Relaxed structures: MgZrRh

In MgZrRh, one Rh atom in 8 was replaced by Cu, Pd or Ir. All runs used one cell of 24 atoms, in which the atoms and the lattice relaxed.

MgZrRh (Pnma), relaxed in r2SCAN+rVV10:
{"group": "Pnma", "cell": {"a": 5.587, "b": 4.718, "c": 8.184}, "sites": [["Mg", "4c", 0.0133, 0.25, 0.2257], ["Rh", "4c", 0.2058, 0.25, 0.9287], ["Zr", "4c", 0.1826, 0.25, 0.5886]]}

MgZrRh (Pnma), relaxed in HSE06:
{"group": "Pnma", "cell": {"a": 5.589, "b": 4.718, "c": 8.183}, "sites": [["Mg", "4c", 0.0137, 0.25, 0.2249], ["Rh", "4c", 0.204, 0.25, 0.9302], ["Zr", "4c", 0.1791, 0.25, 0.589]]}

MgZrRh (Pnma), relaxed in HISS:
{"group": "Pnma", "cell": {"a": 5.556, "b": 4.713, "c": 8.191}, "sites": [["Mg", "4c", 0.0148, 0.25, 0.2256], ["Rh", "4c", 0.1985, 0.25, 0.9313], ["Zr", "4c", 0.1781, 0.25, 0.5893]]}

Cu substituting for Rh in MgZrRh (Pnma), 1 in 8, relaxed in r2SCAN:
24
Lattice="-5.6525 4.7185 0.0105 5.6525 4.7185 -0.0105 0.0154 -4.7185 -8.1872" pbc="T T T"
Rh -4.427 1.18 -7.561
Rh 1.188 1.18 -7.603
Zr -1.735 1.18 -7.481
Zr 3.871 1.18 -7.47
Mg -0.051 -1.177 -6.349
Mg -0.051 3.536 -6.349
Mg -2.888 3.492 -5.917
Mg 2.765 3.585 -5.927
Zr -4.671 1.18 -4.791
Zr 1.129 1.18 -4.824
Cu -1.602 1.18 -4.705
Rh 3.996 1.18 -4.686
Rh -4.07 3.549 -3.489
Rh 1.583 3.529 -3.499
Zr -1.054 3.53 -3.368
Zr 4.598 3.548 -3.378
Mg -2.748 1.18 -2.278
Mg 2.909 1.18 -2.242
Mg 0.086 5.898 -1.851
Mg 0.084 1.18 -1.836
Zr -3.844 3.531 -0.711
Zr 1.808 3.546 -0.722
Rh -1.172 3.537 -0.599
Rh 4.481 3.541 -0.609

Cu substituting for Rh in MgZrRh (Pnma), 1 in 8, relaxed in PBEsol:
24
Lattice="-5.6092 4.6785 0.0082 5.6092 4.6785 -0.0082 0.012 -4.6785 -8.138" pbc="T T T"
Rh 1.179 1.17 -7.551
Rh -4.395 1.17 -7.514
Zr -1.719 1.17 -7.438
Zr 3.847 1.17 -7.428
Mg -0.052 -1.166 -6.303
Mg -0.052 3.505 -6.303
Mg -2.866 3.464 -5.89
Mg 2.743 3.554 -5.898
Zr -4.631 1.17 -4.76
Zr 1.127 1.17 -4.789
Cu -1.586 1.17 -4.689
Rh 3.966 1.17 -4.664
Rh -4.041 3.517 -3.46
Rh 1.569 3.5 -3.468
Zr -1.059 3.499 -3.353
Zr 4.551 3.519 -3.362
Mg -2.73 1.17 -2.263
Mg 2.883 1.17 -2.22
Mg 0.081 1.17 -1.832
Mg 0.082 5.848 -1.847
Zr -3.822 3.501 -0.705
Zr 1.788 3.517 -0.713
Rh -1.165 3.507 -0.6
Rh 4.445 3.511 -0.608

Cu substituting for Rh in MgZrRh (Pnma), 1 in 8, relaxed in r2SCAN+rVV10:
24
Lattice="-5.6216 4.7064 0.0114 5.6216 4.7064 -0.0114 0.0167 -4.7064 -8.1695" pbc="T T T"
Rh 1.172 1.177 -7.589
Rh -4.414 1.177 -7.549
Zr -1.722 1.177 -7.46
Zr 3.856 1.177 -7.454
Mg -0.049 -1.175 -6.329
Mg -0.049 3.528 -6.329
Mg -2.87 3.485 -5.91
Mg 2.752 3.574 -5.922
Zr -4.64 1.177 -4.78
Zr 1.122 1.177 -4.815
Cu -1.602 1.177 -4.691
Rh 3.966 1.177 -4.674
Rh -4.035 3.54 -3.483
Rh 1.587 3.519 -3.494
Zr -1.053 3.52 -3.36
Zr 4.569 3.54 -3.372
Mg -2.733 1.177 -2.266
Mg 2.894 1.177 -2.231
Mg 0.084 5.883 -1.854
Mg 0.084 1.177 -1.839
Zr -3.828 3.522 -0.711
Zr 1.794 3.537 -0.722
Rh -1.154 3.527 -0.594
Rh 4.468 3.532 -0.605

Cu substituting for Rh in MgZrRh (Pnma), 1 in 8, relaxed in HSE06:
24
Lattice="-5.6291 4.7104 0.0111 5.6291 4.7104 -0.0111 0.0163 -4.7104 -8.1784" pbc="T T T"
Rh -4.423 1.178 -7.565
Rh 1.166 1.178 -7.61
Zr -1.734 1.178 -7.492
Zr 3.836 1.178 -7.453
Mg -0.049 -1.172 -6.345
Mg -0.049 3.527 -6.345
Mg -2.877 3.481 -5.912
Mg 2.752 3.584 -5.923
Zr -4.687 1.178 -4.791
Zr 1.124 1.178 -4.825
Cu -1.629 1.178 -4.683
Rh 3.954 1.178 -4.662
Rh -4.04 3.541 -3.506
Rh 1.589 3.525 -3.517
Zr 4.603 3.533 -3.358
Zr -1.026 3.532 -3.347
Mg -2.736 1.178 -2.27
Mg 2.899 1.178 -2.239
Mg 0.094 5.888 -1.85
Mg 0.084 1.178 -1.826
Zr -3.811 3.525 -0.716
Zr 1.818 3.541 -0.727
Rh -1.144 3.528 -0.584
Rh 4.485 3.537 -0.595

Cu substituting for Rh in MgZrRh (Pnma), 1 in 8, relaxed in HISS:
24
Lattice="-5.5973 4.7096 0.0101 5.5973 4.7096 -0.0101 0.0147 -4.7096 -8.1864" pbc="T T T"
Rh -4.43 1.177 -7.583
Rh 1.134 1.177 -7.625
Zr -1.728 1.177 -7.504
Zr 3.811 1.177 -7.458
Mg -0.054 -1.173 -6.346
Mg -0.054 3.528 -6.346
Mg -2.866 3.483 -5.925
Mg 2.731 3.581 -5.935
Zr -4.667 1.177 -4.8
Zr 1.108 1.177 -4.834
Cu -1.654 1.177 -4.674
Rh 3.908 1.177 -4.656
Rh -3.997 3.541 -3.522
Rh 1.601 3.523 -3.532
Zr 4.579 3.53 -3.354
Zr -1.018 3.534 -3.344
Mg -2.717 1.177 -2.264
Mg 2.887 1.177 -2.237
Mg 0.099 5.887 -1.857
Mg 0.088 1.177 -1.833
Zr -3.785 3.525 -0.719
Zr 1.812 3.54 -0.729
Rh -1.105 3.528 -0.577
Rh 4.493 3.536 -0.587

Pd substituting for Rh in MgZrRh (Pnma), 1 in 8, relaxed in r2SCAN:
24
Lattice="-5.6589 4.7329 -0.0033 5.6589 4.7329 0.0033 -0.0048 -4.7329 -8.1984" pbc="T T T"
Rh -4.469 1.183 -7.61
Rh 1.181 1.183 -7.6
Zr -1.801 1.183 -7.52
Zr 3.855 1.183 -7.464
Mg -0.073 -1.167 -6.358
Mg -0.073 3.533 -6.358
Mg -2.908 3.52 -5.942
Mg 2.751 3.579 -5.939
Zr -4.686 1.183 -4.825
Zr 1.136 1.183 -4.826
Pd -1.616 1.183 -4.703
Rh 3.999 1.183 -4.678
Rh -4.06 3.55 -3.513
Rh 1.599 3.549 -3.51
Zr 4.62 3.533 -3.353
Zr -1.039 3.566 -3.356
Mg -2.758 1.183 -2.275
Mg 2.902 1.183 -2.243
Mg 0.075 1.183 -1.842
Mg 0.085 5.916 -1.838
Zr -3.861 3.545 -0.724
Zr 1.798 3.555 -0.721
Rh 4.471 3.544 -0.59
Rh -1.188 3.555 -0.594

Pd substituting for Rh in MgZrRh (Pnma), 1 in 8, relaxed in PBEsol:
24
Lattice="-5.6087 4.6943 -0.0034 5.6087 4.6943 0.0034 -0.0049 -4.6943 -8.1531" pbc="T T T"
Rh -4.432 1.174 -7.564
Rh 1.172 1.174 -7.554
Zr -1.777 1.174 -7.478
Zr 3.831 1.174 -7.426
Mg -0.069 -1.156 -6.313
Mg -0.069 3.503 -6.313
Mg -2.879 3.491 -5.918
Mg 2.73 3.55 -5.915
Zr -4.637 1.174 -4.796
Zr 1.134 1.174 -4.795
Pd -1.604 1.174 -4.683
Rh 3.963 1.174 -4.657
Rh -4.021 3.52 -3.489
Rh 1.588 3.522 -3.485
Zr -1.04 3.536 -3.342
Zr 4.569 3.506 -3.339
Mg -2.737 1.174 -2.254
Mg 2.873 1.174 -2.222
Mg 0.071 1.174 -1.842
Mg 0.081 5.868 -1.836
Zr -3.835 3.516 -0.717
Zr 1.774 3.526 -0.714
Rh -1.176 3.524 -0.594
Rh 4.432 3.517 -0.591

Pd substituting for Rh in MgZrRh (Pnma), 1 in 8, relaxed in r2SCAN+rVV10:
24
Lattice="-5.625 4.7217 0 5.625 4.7217 0 0 -4.7217 -8.1813" pbc="T T T"
Rh -4.451 1.18 -7.595
Rh 1.166 1.18 -7.588
Zr -1.781 1.18 -7.499
Zr 3.841 1.18 -7.45
Mg -0.068 -1.165 -6.338
Mg -0.068 3.526 -6.338
Mg -2.886 3.514 -5.936
Mg 2.739 3.568 -5.936
Zr -4.652 1.18 -4.815
Zr 1.128 1.18 -4.818
Pd -1.619 1.18 -4.686
Rh 3.967 1.18 -4.667
Rh -4.018 3.541 -3.508
Rh 1.607 3.541 -3.508
Zr 4.593 3.526 -3.348
Zr -1.032 3.557 -3.348
Mg -2.741 1.18 -2.259
Mg 2.885 1.18 -2.233
Mg 0.075 1.18 -1.845
Mg 0.085 5.902 -1.841
Zr -3.842 3.537 -0.723
Zr 1.784 3.546 -0.723
Rh -1.167 3.546 -0.588
Rh 4.458 3.537 -0.588

Pd substituting for Rh in MgZrRh (Pnma), 1 in 8, relaxed in HSE06:
24
Lattice="-5.6368 4.7206 -0.0082 5.6368 4.7206 0.0082 -0.0119 -4.7206 -8.1804" pbc="T T T"
Rh -4.477 1.18 -7.616
Rh 1.145 1.18 -7.597
Zr -1.817 1.18 -7.511
Zr 3.813 1.18 -7.437
Mg -0.078 -1.162 -6.343
Mg -0.078 3.522 -6.343
Mg -2.903 3.506 -5.931
Mg 2.734 3.574 -5.923
Zr -4.697 1.18 -4.826
Zr 1.123 1.18 -4.822
Pd -1.633 1.18 -4.677
Rh 3.959 1.18 -4.647
Rh -4.033 3.541 -3.528
Rh 1.604 3.54 -3.52
Zr 4.62 3.522 -3.331
Zr -1.017 3.558 -3.339
Mg -2.75 1.18 -2.273
Mg 2.89 1.18 -2.235
Mg 0.073 1.18 -1.837
Mg 0.086 5.901 -1.835
Zr -3.829 3.536 -0.729
Zr 1.808 3.545 -0.721
Rh -1.161 3.546 -0.576
Rh 4.476 3.535 -0.568

Pd substituting for Rh in MgZrRh (Pnma), 1 in 8, relaxed in HISS:
24
Lattice="-5.6009 4.7182 -0.0108 5.6009 4.7182 0.0108 -0.0157 -4.7182 -8.1919" pbc="T T T"
Rh -4.482 1.18 -7.64
Rh 1.101 1.18 -7.616
Zr -1.812 1.18 -7.526
Zr 3.783 1.18 -7.445
Mg -0.085 -1.165 -6.345
Mg -0.085 3.524 -6.345
Mg -2.893 3.508 -5.949
Mg 2.708 3.569 -5.938
Zr -4.674 1.18 -4.837
Zr 1.105 1.18 -4.834
Pd -1.66 1.18 -4.67
Rh 3.907 1.18 -4.641
Rh -3.982 3.54 -3.548
Rh 1.619 3.537 -3.537
Zr 4.593 3.519 -3.327
Zr -1.007 3.559 -3.337
Mg -2.728 1.18 -2.266
Mg 2.875 1.18 -2.233
Mg 0.077 1.18 -1.845
Mg 0.09 5.898 -1.845
Zr -3.801 3.535 -0.732
Zr 1.8 3.542 -0.721
Rh -1.119 3.544 -0.567
Rh 4.481 3.533 -0.556

Ir substituting for Rh in MgZrRh (Pnma), 1 in 8, relaxed in r2SCAN:
24
Lattice="-5.6186 4.7276 -0.0028 5.6186 4.7276 0.0028 -0.0042 -4.7276 -8.2045" pbc="T T T"
Rh -4.469 1.182 -7.628
Rh 1.169 1.182 -7.627
Zr -1.797 1.182 -7.465
Zr 3.829 1.182 -7.481
Mg -0.078 -1.184 -6.357
Mg -0.078 3.548 -6.357
Mg 2.734 3.541 -5.944
Mg -2.884 3.55 -5.947
Zr -4.571 1.182 -4.834
Zr 1.01 1.182 -4.829
Ir -1.655 1.182 -4.688
Rh 3.985 1.182 -4.696
Rh -3.971 3.545 -3.514
Rh 1.648 3.546 -3.511
Zr -1.024 3.542 -3.38
Zr 4.595 3.55 -3.377
Mg 2.882 1.182 -2.263
Mg -2.74 1.182 -2.243
Mg 0.073 1.182 -1.853
Mg 0.069 5.91 -1.844
Zr -3.836 3.548 -0.726
Zr 1.783 3.543 -0.724
Rh -1.171 3.541 -0.583
Rh 4.447 3.55 -0.581

Ir substituting for Rh in MgZrRh (Pnma), 1 in 8, relaxed in PBEsol:
24
Lattice="-5.5701 4.69 -0.0019 5.5701 4.69 0.0019 -0.0029 -4.69 -8.1576" pbc="T T T"
Rh -4.43 1.172 -7.579
Rh 1.161 1.172 -7.579
Zr -1.774 1.172 -7.427
Zr 3.807 1.172 -7.442
Mg -0.074 -1.172 -6.311
Mg -0.074 3.517 -6.311
Mg -2.856 3.523 -5.923
Mg 2.714 3.511 -5.921
Zr -4.526 1.172 -4.803
Zr 1.014 1.172 -4.797
Ir -1.635 1.172 -4.664
Rh 3.947 1.172 -4.676
Rh -3.935 3.519 -3.49
Rh 1.635 3.516 -3.488
Zr -1.021 3.516 -3.362
Zr 4.549 3.519 -3.36
Mg -2.72 1.172 -2.221
Mg 2.855 1.172 -2.24
Mg 0.069 1.172 -1.853
Mg 0.067 5.862 -1.841
Zr -3.812 3.521 -0.72
Zr 1.758 3.514 -0.718
Rh -1.161 3.515 -0.584
Rh 4.409 3.52 -0.582

Ir substituting for Rh in MgZrRh (Pnma), 1 in 8, relaxed in r2SCAN+rVV10:
24
Lattice="-5.5873 4.715 -0.0029 5.5873 4.715 0.0029 -0.0042 -4.715 -8.1888" pbc="T T T"
Rh -4.457 1.179 -7.616
Rh 1.147 1.179 -7.615
Zr -1.785 1.179 -7.451
Zr 3.809 1.179 -7.465
Mg -0.078 -1.18 -6.338
Mg -0.078 3.537 -6.338
Mg -2.868 3.539 -5.943
Mg 2.719 3.533 -5.94
Zr -4.548 1.179 -4.826
Zr 1.009 1.179 -4.821
Ir -1.655 1.179 -4.677
Rh 3.947 1.179 -4.683
Rh -3.935 3.535 -3.512
Rh 1.653 3.537 -3.509
Zr -1.019 3.533 -3.371
Zr 4.569 3.54 -3.368
Mg 2.865 1.179 -2.25
Mg -2.725 1.179 -2.234
Mg 0.072 1.179 -1.855
Mg 0.069 5.894 -1.847
Zr -3.817 3.539 -0.726
Zr 1.771 3.534 -0.724
Rh -1.151 3.532 -0.579
Rh 4.436 3.541 -0.576

Ir substituting for Rh in MgZrRh (Pnma), 1 in 8, relaxed in HSE06:
24
Lattice="-5.5837 4.7143 -0.0034 5.5837 4.7143 0.0034 -0.005 -4.7143 -8.1924" pbc="T T T"
Rh -4.472 1.179 -7.635
Rh 1.138 1.179 -7.634
Zr 3.788 1.179 -7.466
Zr -1.806 1.179 -7.445
Mg -0.082 -1.177 -6.346
Mg -0.082 3.534 -6.346
Mg -2.869 3.539 -5.94
Mg 2.715 3.532 -5.937
Zr -4.559 1.179 -4.834
Zr 0.988 1.179 -4.823
Ir -1.669 1.179 -4.666
Rh 3.935 1.179 -4.674
Rh -3.916 3.532 -3.525
Rh 1.667 3.539 -3.522
Zr -1.001 3.53 -3.372
Zr 4.583 3.541 -3.368
Mg 2.865 1.179 -2.258
Mg -2.723 1.179 -2.236
Mg 0.072 1.179 -1.854
Mg 0.069 5.893 -1.842
Zr -3.796 3.538 -0.73
Zr 1.787 3.533 -0.727
Rh -1.139 3.53 -0.567
Rh 4.445 3.541 -0.563

Ir substituting for Rh in MgZrRh (Pnma), 1 in 8, relaxed in HISS:
24
Lattice="-5.5528 4.711 -0.0036 5.5528 4.711 0.0036 -0.0052 -4.711 -8.1998" pbc="T T T"
Rh -4.478 1.178 -7.655
Rh 1.105 1.178 -7.653
Zr 3.764 1.178 -7.469
Zr -1.798 1.178 -7.445
Mg -0.086 -1.174 -6.345
Mg -0.086 3.529 -6.345
Mg -2.856 3.533 -5.951
Mg 2.697 3.533 -5.947
Zr -4.538 1.178 -4.843
Zr 0.982 1.178 -4.829
Ir -1.684 1.178 -4.66
Rh 3.881 1.178 -4.668
Rh -3.863 3.527 -3.539
Rh 1.69 3.539 -3.535
Zr -0.993 3.526 -3.373
Zr 4.56 3.541 -3.369
Mg 2.852 1.178 -2.252
Mg -2.706 1.178 -2.233
Mg 0.075 1.178 -1.865
Mg 0.071 5.889 -1.849
Zr -3.775 3.536 -0.734
Zr 1.778 3.53 -0.73
Rh -1.105 3.528 -0.556
Rh 4.448 3.539 -0.553
